Relaxed structures: Cu9Al4 with Au on 18 of 36 Cu sites

The cell and atoms relaxed within their starting symmetry. The learned potential PET-MAD chose the sites of any additives.

The crystal (Al16Au18Cu18), relaxed in r2SCAN:
{"group": "Cm", "cell": {"a": 12.827, "b": 12.881, "c": 9.107, "beta": 90.76}, "sites": [["Al", "2a", 0.1064, 0, 0.8877], ["Al", "2a", 0.1834, 0, 0.4653], ["Al", "2a", 0.2941, 0.5, 0.4505], ["Al", "2a", 0.3753, 0.5, 0.8723], ["Al", "4b", 0.0145, 0.1892, 0.5262], ["Al", "4b", 0.1425, 0.3246, 0.8136], ["Al", "4b", 0.1726, 0.3834, 0.2158], ["Al", "4b", 0.3313, 0.1439, 0.1788], ["Al", "4b", 0.3649, 0.1694, 0.8268], ["Al", "4b", 0.4989, 0.3879, 0.1075], ["Au", "2a", 0.0001, 0, 0.6304], ["Au", "2a", 0.1782, 0.5, 0.6899], ["Au", "2a", 0.3091, 0, 0.966], ["Au", "2a", 0.3752, 0, 0.3719], ["Au", "4b", 0.0168, 0.3146, 0.0384], ["Au", "4b", 0.1423, 0.1787, 0.2974], ["Au", "4b", 0.1806, 0.1409, 0.696], ["Au", "4b", 0.3082, 0.3241, 0.0014], ["Au", "4b", 0.3353, 0.3469, 0.6686], ["Au", "4b", 0.368, 0.3303, 0.3208], ["Au", "4b", 0.4938, 0.1236, 0.6222], ["Cu", "2a", 0.0005, 0, 0.341], ["Cu", "2a", 0.0006, 0.5, 0.8663], ["Cu", "2a", 0.009, 0.5, 0.1517], ["Cu", "2a", 0.0923, 0.5, 0.4125], ["Cu", "2a", 0.1656, 0, 0.1682], ["Cu", "2a", 0.1787, 0.5, 0.9834], ["Cu", "2a", 0.331, 0, 0.6671], ["Cu", "2a", 0.3354, 0.5, 0.1599], ["Cu", "4b", 0.0016, 0.1693, 0.8355], ["Cu", "4b", 0.1743, 0.3254, 0.4923], ["Cu", "4b", 0.1746, 0.1684, 0.9968], ["Cu", "4b", 0.3131, 0.1755, 0.4879], ["Cu", "4b", 0.4992, 0.1667, 0.3319]]}
